Relaxed structures from a DFT study of Te on As's site at the As core of the 90° Shockley partial in GaAs (F-43m)

They can include metastable forms and reference structures, such as a clean host or a free molecule. Learned potentials proposed many of the starting structures, and made any amorphous part.

The defect in the dipole's cell (As287Ga288Te, charge -2, net moment 1 μB), relaxed in r2SCAN:
576
Lattice="19.6274 -19.6999 0.0151 21.968 19.6999 -0.0305 0 0 16.0337" pbc="T T T"
Ga 22.723 -15.99 0.009
As 22.625 -13.534 0.01
Ga 18.002 -12.71 0.009
Ga 24.906 -12.668 0.006
As 10.972 -10.264 0.012
As 17.968 -10.251 0.011
As 24.88 -10.227 0.009
Ga 20.289 -9.433 0.013
As 20.319 -6.979 0.019
As 27.203 -6.979 0.016
Ga 22.636 -6.151 0.02
Ga 29.508 -6.184 0.026
Ga 8.593 -6.115 0.013
Ga 15.699 -6.143 0.007
As 8.503 -3.658 0.015
As 15.824 -3.688 0.006
As 22.746 -3.701 0.031
As 29.545 -3.743 0.024
Ga 3.816 -2.862 0.007
Ga 18.187 -2.874 0.018
Ga 25.063 -2.866 0.026
As 18.517 -0.43 0.02
Ga 1.126 0.418 0.015
Ga 20.842 0.412 0.019
As 28.061 2.814 0.035
As 35.471 2.805 0.006
As 21.132 2.863 0.018
As 14.352 3 0.001
Ga 16.636 3.745 0.012
Ga 23.467 3.695 0.023
Ga 37.773 3.706 -0.018
As 30.569 6.117 0.015
As 16.709 6.179 0.009
As 23.575 6.156 0.011
Ga 32.926 6.94 -0.006
Ga 19.002 6.986 0.005
Ga 25.902 6.98 0.02
As 12.131 9.421 -0.009
As 19.024 9.432 -0.002
As 25.94 9.442 0
Ga 14.435 10.195 0.009
Ga 21.32 10.262 -0.008
Ga 28.265 10.263 0.003
As 14.416 12.624 0.026
As 21.285 12.717 -0.021
As 28.245 12.728 -0.014
Ga 23.584 13.545 -0.02
Ga 31.859 -3.05 0.132
As 3.464 -0.411 0.075
As 25.298 -0.42 0.059
Ga 7.91 0.403 0.059
Ga 30.396 3.65 0.207
Ga 13.875 0.619 0.282
As 32.383 -0.656 0.532
Ga 11.635 0.614 1.313
As 34.676 -0.622 1.714
Ga 12.174 -6.051 1.944
As 12.236 -3.569 1.856
As 10.962 2.935 1.903
As 16.994 -16.821 2.006
Ga 19.292 -15.982 2.012
As 19.173 -13.53 2.011
As 26.046 -13.498 1.994
Ga 14.467 -12.748 2.009
Ga 21.478 -12.708 2.013
As 14.462 -10.265 2.007
As 21.443 -10.254 2.015
As 28.305 -10.247 1.998
Ga 30.614 -9.489 2.01
Ga 9.811 -9.393 2.023
Ga 16.798 -9.435 2.017
Ga 23.746 -9.42 2.018
As 30.603 -7.068 2.019
As 16.835 -6.968 2.027
As 23.774 -6.971 2.021
As 9.826 -6.899 2.012
Ga 19.173 -6.156 2.026
Ga 26.082 -6.149 2.019
As 5.029 -3.665 2.02
As 19.293 -3.698 2.039
As 26.176 -3.7 2.026
Ga 35.118 -3.028 1.96
Ga 21.632 -2.864 2.037
Ga 28.492 -2.896 2.039
Ga 14.679 -2.812 1.989
As 28.704 -0.435 2.009
Ga 17.487 0.403 2.05
Ga 39.317 0.426 1.966
As 4.239 2.877 1.999
As 17.709 2.859 2.017
As 24.596 2.871 2.038
Ga 34.133 3.572 1.982
Ga 20.013 3.69 2.024
Ga 6.492 3.762 1.964
Ga 13.206 3.822 1.977
As 20.124 6.147 2.011
As 27.065 6.15 2.025
As 34.096 6.072 1.986
As 13.267 6.24 2.007
Ga 8.703 7.024 1.953
Ga 15.574 6.979 2.013
Ga 22.432 6.983 2.014
Ga 29.413 6.953 2.042
As 15.583 9.411 2.015
As 22.471 9.443 2
As 29.454 9.439 2.008
Ga 17.873 10.232 2.003
Ga 24.782 10.276 2.003
As 17.841 12.677 1.991
As 24.761 12.736 1.989
Ga 20.122 13.518 1.984
Ga 27.078 13.574 1.994
As 20.024 15.97 1.967
Ga 22.298 16.815 1.97
As 21.994 19.273 1.98
Ga 32.904 -6.329 2.068
As 32.889 -3.917 2.132
Ga 7.348 -2.787 2.062
As 15.196 -0.402 2.071
As 21.891 -0.413 2.059
Ga 4.658 0.429 2.065
Ga 24.227 0.423 2.06
As 31.685 2.761 2.097
Ga 26.966 3.676 2.057
As 7.039 -0.333 2.205
Ga 31.019 0.364 2.272
As 11.747 -0.361 3.64
Ga 35.73 0.389 3.815
Ga 11.188 -2.75 3.917
As 38.119 -0.432 3.895
Ga 9.854 3.811 3.932
As 9.845 6.241 3.949
As 20.445 -16.821 4.015
Ga 22.734 -15.988 4.022
As 15.673 -13.548 4.007
As 22.622 -13.537 4.017
Ga 17.996 -12.719 4.013
Ga 24.913 -12.708 4.014
As 10.975 -10.266 4.019
As 17.97 -10.26 4.016
As 24.871 -10.263 4.018
Ga 27.167 -9.454 4.009
Ga 13.298 -9.392 4.003
Ga 20.291 -9.437 4.019
As 20.329 -6.982 4.023
As 27.166 -7.023 4.023
As 13.318 -6.902 3.984
Ga 29.47 -6.275 4.022
Ga 15.675 -6.113 4.029
Ga 22.646 -6.147 4.025
Ga 8.671 -6 4.023
As 29.481 -3.864 4.035
As 36.247 -3.77 3.989
As 22.765 -3.695 4.031
As 15.766 -3.648 4.043
As 8.7 -3.493 4.029
Ga 3.792 -2.873 4.012
Ga 18.149 -2.857 4.041
Ga 25.087 -2.864 4.036
As 3.458 -0.418 4.017
As 25.36 -0.416 4.046
Ga 1.143 0.424 3.995
As 35.406 2.839 3.961
As 14.277 2.868 3.966
As 21.132 2.867 4.033
As 7.571 3.004 3.993
Ga 16.575 3.673 4.013
Ga 23.465 3.705 4.038
Ga 37.739 3.69 3.962
As 16.681 6.126 4.013
As 23.584 6.169 4.02
Ga 32.923 6.937 4
Ga 12.136 7.025 4.01
Ga 18.979 6.953 4.014
Ga 25.913 6.999 4.021
As 12.129 9.449 4.014
As 19.013 9.405 4.003
As 25.962 9.468 4.006
Ga 14.443 10.19 4.026
Ga 21.308 10.247 4.004
Ga 28.293 10.308 4.004
As 14.429 12.613 4.046
As 21.277 12.702 3.99
As 28.304 12.792 3.992
Ga 16.691 13.482 3.994
Ga 23.574 13.534 3.99
As 23.467 15.988 3.978
Ga 18.861 16.814 3.956
Ga 31.739 -3.043 4.111
As 18.474 -0.412 4.111
Ga 14.044 0.395 4.059
Ga 20.81 0.416 4.081
Ga 27.71 0.351 4.082
As 28.13 2.816 4.058
Ga 30.547 3.583 4.112
As 30.585 6.084 4.051
Ga 8.075 0.617 4.292
As 31.326 -0.668 4.466
Ga 10.309 0.606 5.335
As 34.863 -0.474 5.88
Ga 39.262 0.414 5.92
As 10.936 2.929 5.913
As 16.955 -16.828 6.001
Ga 19.267 -15.996 6.013
As 19.162 -13.539 6.019
As 26.046 -13.494 6.032
Ga 14.497 -12.71 6.01
Ga 21.47 -12.716 6.023
As 21.436 -10.261 6.025
As 14.48 -10.24 6.002
As 28.311 -10.247 6.012
Ga 30.613 -9.463 6.033
Ga 9.809 -9.393 6.022
Ga 16.813 -9.426 6.018
Ga 23.739 -9.426 6.021
As 16.852 -6.967 6.017
As 23.767 -6.979 6.031
As 30.605 -7.038 6.04
As 9.824 -6.902 6.025
Ga 19.188 -6.153 6.026
Ga 26.075 -6.165 6.031
Ga 12.17 -6.054 6.009
As 5.005 -3.694 6.008
As 19.313 -3.7 6.029
As 26.161 -3.724 6.045
As 12.222 -3.567 6.01
Ga 21.654 -2.866 6.038
Ga 28.456 -2.902 6.021
Ga 35.091 -2.939 5.975
Ga 7.309 -2.808 6.012
As 28.949 -0.525 5.979
As 4.237 2.883 6.013
As 17.681 2.858 6.029
As 24.61 2.876 6.038
Ga 13.227 3.718 5.98
Ga 19.999 3.682 6.03
Ga 26.975 3.69 6.037
Ga 34.208 3.664 6.005
Ga 6.5 3.766 6.023
As 20.117 6.142 6.021
As 34.146 6.137 5.994
As 13.253 6.166 5.999
As 27.066 6.159 6.024
Ga 15.557 6.947 6.016
Ga 8.71 7.017 5.971
Ga 22.427 6.976 6.021
Ga 29.409 6.971 6.027
As 15.582 9.382 6.021
As 22.466 9.435 6.009
As 29.45 9.451 6.009
Ga 17.87 10.217 6.003
Ga 24.778 10.264 6.007
As 17.845 12.663 5.987
As 24.752 12.722 5.994
Ga 20.12 13.527 5.988
Ga 27.065 13.553 5.99
As 20.02 15.984 5.966
Ga 22.297 16.828 5.977
As 21.992 19.288 5.962
Ga 32.907 -6.285 6.054
As 32.879 -3.861 6.083
Ga 14.632 -2.784 6.07
As 6.757 -0.398 6.095
As 21.963 -0.419 6.052
Ga 4.481 0.42 6.053
Ga 17.296 0.414 6.105
Ga 24.29 0.423 6.056
As 31.891 2.781 6.087
As 14.906 -0.333 6.216
Ga 32.576 0.372 6.234
As 10.199 -0.385 7.642
Ga 10.813 -2.773 7.916
Ga 35.94 0.368 7.881
Ga 9.87 3.78 7.933
As 20.435 -16.823 8.018
Ga 22.724 -15.99 8.025
As 15.678 -13.535 8.017
As 22.625 -13.533 8.027
Ga 17.999 -12.71 8.025
Ga 24.907 -12.667 8.023
As 10.975 -10.256 8.027
As 17.969 -10.25 8.027
As 24.881 -10.226 8.026
Ga 13.309 -9.418 8.01
Ga 20.291 -9.431 8.03
Ga 27.185 -9.418 8.016
As 20.325 -6.975 8.036
As 27.206 -6.976 8.033
As 13.351 -6.945 7.991
Ga 29.513 -6.181 8.045
Ga 8.593 -6.114 8.03
Ga 15.701 -6.141 8.024
Ga 22.645 -6.146 8.038
As 36.251 -3.799 7.958
As 8.503 -3.657 8.033
As 15.827 -3.686 8.024
As 22.764 -3.693 8.048
As 29.554 -3.737 8.044
Ga 3.816 -2.861 8.024
Ga 18.19 -2.872 8.037
As 18.523 -0.428 8.041
As 25.411 -0.417 8.042
As 38.247 -0.439 7.96
Ga 1.124 0.419 8.03
Ga 20.851 0.412 8.044
Ga 27.794 0.366 7.989
As 28.147 2.831 8.02
As 35.437 2.814 7.991
As 7.628 2.884 8.003
As 21.131 2.864 8.035
As 14.35 3.001 8.019
Ga 30.553 3.594 8.03
Ga 16.634 3.747 8.032
Ga 23.465 3.697 8.036
Ga 37.744 3.703 7.987
As 30.587 6.094 8.014
As 9.838 6.213 7.97
As 16.707 6.18 8.028
As 23.576 6.157 8.027
Ga 12.135 6.992 8.001
Ga 19 6.987 8.022
Ga 25.905 6.977 8.026
Ga 32.922 6.951 7.993
As 12.13 9.422 8.011
As 19.024 9.433 8.014
As 25.941 9.441 8.015
Ga 14.438 10.185 8.02
Ga 21.318 10.264 8.01
Ga 28.264 10.268 8.012
As 14.421 12.61 8.031
As 21.285 12.718 7.996
As 28.244 12.732 8.002
Ga 16.693 13.461 7.984
Ga 23.584 13.548 7.997
As 23.482 16.002 7.983
Ga 18.864 16.796 7.972
Ga 31.87 -3.03 8.136
Ga 25.089 -2.86 8.05
As 3.462 -0.41 8.092
Ga 7.91 0.403 8.076
Ga 13.872 0.621 8.302
As 32.422 -0.633 8.496
Ga 11.633 0.615 9.332
As 34.689 -0.628 9.719
As 12.237 -3.568 9.873
As 10.961 2.936 9.921
As 16.993 -16.821 10.004
Ga 19.291 -15.982 10.022
As 19.173 -13.529 10.026
As 26.046 -13.497 10.011
Ga 14.473 -12.742 10.022
Ga 21.479 -12.706 10.029
As 14.466 -10.26 10.022
As 21.445 -10.252 10.031
As 28.305 -10.245 10.017
Ga 30.611 -9.483 10.029
Ga 9.813 -9.391 10.035
Ga 16.802 -9.431 10.033
Ga 23.749 -9.416 10.035
As 30.599 -7.06 10.044
As 16.84 -6.964 10.043
As 23.781 -6.966 10.039
As 9.827 -6.898 10.029
Ga 19.18 -6.152 10.043
Ga 26.09 -6.14 10.039
Ga 12.175 -6.05 9.96
As 5.029 -3.666 10.037
Ga 35.123 -3.035 9.968
Ga 14.679 -2.811 10.006
Ga 39.305 0.424 9.972
As 4.239 2.877 10.015
As 17.709 2.862 10.034
As 24.613 2.868 10.037
Ga 34.141 3.584 9.983
Ga 20.014 3.692 10.04
Ga 26.983 3.665 10.031
Ga 6.491 3.763 9.98
Ga 13.205 3.823 9.996
As 20.124 6.149 10.027
As 27.073 6.142 10.027
As 34.104 6.082 9.988
As 13.266 6.241 10.025
Ga 8.703 7.026 9.971
Ga 15.573 6.981 10.031
Ga 22.432 6.983 10.029
Ga 29.416 6.959 10.016
As 15.582 9.413 10.033
As 22.47 9.443 10.017
As 29.455 9.444 10.012
Ga 17.871 10.234 10.016
Ga 24.783 10.275 10.016
As 17.839 12.678 10
As 24.761 12.736 10.005
Ga 20.119 13.52 9.999
Ga 27.078 13.573 10.01
As 20.02 15.972 9.978
Ga 22.294 16.816 9.985
As 21.987 19.274 9.993
Ga 32.908 -6.345 10.067
As 32.906 -3.943 10.114
As 19.304 -3.694 10.055
As 26.199 -3.69 10.051
Ga 21.647 -2.86 10.053
Ga 28.522 -2.884 10.073
Ga 7.347 -2.787 10.079
As 15.196 -0.401 10.087
As 21.944 -0.411 10.063
As 28.801 -0.427 10.057
Ga 4.656 0.429 10.081
Ga 17.486 0.405 10.066
Ga 24.305 0.413 10.058
As 31.706 2.783 10.055
As 7.038 -0.333 10.222
Ga 31.152 0.372 10.278
As 11.746 -0.361 11.657
Ga 35.731 0.37 11.819
Ga 11.188 -2.75 11.934
As 38.123 -0.435 11.912
As 35.44 2.829 11.946
Ga 30.424 3.677 11.928
Ga 9.853 3.811 11.949
As 20.443 -16.821 12.028
Ga 22.733 -15.987 12.037
As 15.678 -13.547 12.021
As 22.622 -13.536 12.034
Ga 18 -12.717 12.029
Ga 24.913 -12.705 12.031
As 10.978 -10.264 12.036
As 17.973 -10.258 12.032
As 24.873 -10.259 12.036
Ga 13.301 -9.389 12.017
Ga 20.294 -9.435 12.035
Ga 27.168 -9.445 12.027
As 20.334 -6.98 12.04
As 27.171 -7.014 12.044
As 13.319 -6.9 12
Ga 29.468 -6.242 12.046
Ga 15.677 -6.111 12.044
Ga 22.652 -6.142 12.043
Ga 8.671 -6.002 12.04
As 36.253 -3.783 11.997
As 22.777 -3.691 12.049
As 8.699 -3.494 12.046
Ga 3.79 -2.874 12.029
As 3.454 -0.418 12.033
Ga 1.139 0.423 12.009
As 14.277 2.869 11.983
As 21.141 2.866 12.043
As 7.57 3.004 12.01
Ga 16.575 3.676 12.03
Ga 23.477 3.699 12.043
Ga 37.769 3.691 11.97
As 16.68 6.129 12.031
As 9.844 6.241 11.966
As 23.587 6.164 12.031
Ga 32.94 6.94 11.997
Ga 12.135 7.027 12.027
Ga 18.979 6.955 12.03
Ga 25.915 6.995 12.023
As 19.012 9.407 12.018
As 12.128 9.45 12.031
As 25.963 9.464 12.017
Ga 14.441 10.195 12.045
Ga 21.308 10.247 12.019
Ga 28.293 10.304 12.015
As 21.275 12.703 12.005
As 28.305 12.788 12.008
Ga 16.691 13.473 12.006
Ga 23.573 13.534 12.006
As 23.464 15.988 11.993
Ga 18.863 16.81 11.971
As 29.511 -3.831 12.076
As 15.769 -3.646 12.058
Ga 31.798 -3.042 12.085
Ga 18.153 -2.855 12.053
Ga 25.102 -2.857 12.061
As 18.487 -0.411 12.117
As 25.409 -0.413 12.067
Ga 14.044 0.395 12.075
Ga 20.828 0.414 12.077
As 28.094 2.815 12.063
As 30.579 6.136 12.051
As 14.425 12.617 12.061
Ga 27.79 0.321 12.164
Ga 8.074 0.617 12.309
As 31.385 -0.708 12.389
Ga 10.308 0.606 13.351
As 34.957 -0.516 13.919
Ga 39.264 0.41 13.939
As 10.936 2.929 13.93
As 16.963 -16.83 14.02
Ga 19.273 -15.996 14.031
As 19.164 -13.539 14.037
As 26.045 -13.494 14.048
Ga 14.513 -12.701 14.027
Ga 21.472 -12.714 14.04
As 21.438 -10.259 14.042
As 14.483 -10.234 14.019
As 28.312 -10.246 14.028
Ga 30.613 -9.459 14.049
Ga 9.811 -9.396 14.039
Ga 16.817 -9.424 14.034
Ga 23.741 -9.422 14.038
As 16.852 -6.966 14.033
As 23.771 -6.973 14.049
As 9.824 -6.904 14.042
Ga 19.188 -6.153 14.041
Ga 12.171 -6.055 14.025
Ga 26.079 -6.149 14.05
As 5.004 -3.697 14.025
As 19.311 -3.701 14.042
As 12.223 -3.568 14.026
Ga 35.117 -2.981 14
Ga 21.651 -2.867 14.049
Ga 7.308 -2.809 14.029
As 4.235 2.883 14.03
As 17.686 2.857 14.043
Ga 13.227 3.718 13.996
Ga 20.006 3.68 14.042
Ga 34.401 3.701 14.015
Ga 6.498 3.766 14.039
As 20.119 6.141 14.035
As 34.154 6.149 14.011
As 13.254 6.166 14.015
As 27.055 6.169 14.04
Ga 8.71 7.018 13.988
Ga 15.556 6.951 14.035
Ga 22.431 6.973 14.034
Ga 29.391 6.976 14.047
As 15.579 9.388 14.042
As 22.467 9.432 14.023
As 29.449 9.453 14.028
Ga 17.87 10.217 14.021
Ga 24.779 10.26 14.022
As 17.843 12.661 14.005
As 24.751 12.719 14.009
Ga 20.118 13.525 14.006
Ga 27.066 13.549 14.006
As 20.019 15.983 13.984
Ga 22.297 16.826 13.994
As 21.994 19.287 13.98
As 30.605 -7.034 14.055
Ga 32.907 -6.277 14.076
As 32.885 -3.854 14.101
As 26.183 -3.707 14.069
Ga 14.633 -2.784 14.085
Ga 28.47 -2.819 14.053
As 6.756 -0.399 14.112
As 21.955 -0.42 14.058
As 28.975 -0.449 14.14
Ga 4.479 0.42 14.069
Ga 17.302 0.414 14.113
Ga 24.281 0.417 14.055
Te 31.863 2.753 14.103
As 24.607 2.872 14.052
Ga 26.964 3.707 14.058
As 14.91 -0.334 14.229
Ga 32.641 0.112 14.226
As 10.199 -0.385 15.658
Ga 10.813 -2.774 15.932
Ga 35.966 0.359 15.93
Ga 9.869 3.78 15.949
As 20.434 -16.823 16.039
As 15.68 -13.535 16.037
Ga 13.307 -9.422 16.029
Ga 27.183 -9.42 16.032
As 13.349 -6.948 16.008
As 36.258 -3.811 15.995
As 38.266 -0.444 15.989
Ga 27.643 0.329 15.984
As 7.627 2.884 16.019
As 9.839 6.213 15.986
Ga 12.136 6.991 16.016
Ga 16.696 13.452 16.009
As 23.483 16 16
Ga 18.87 16.79 15.996
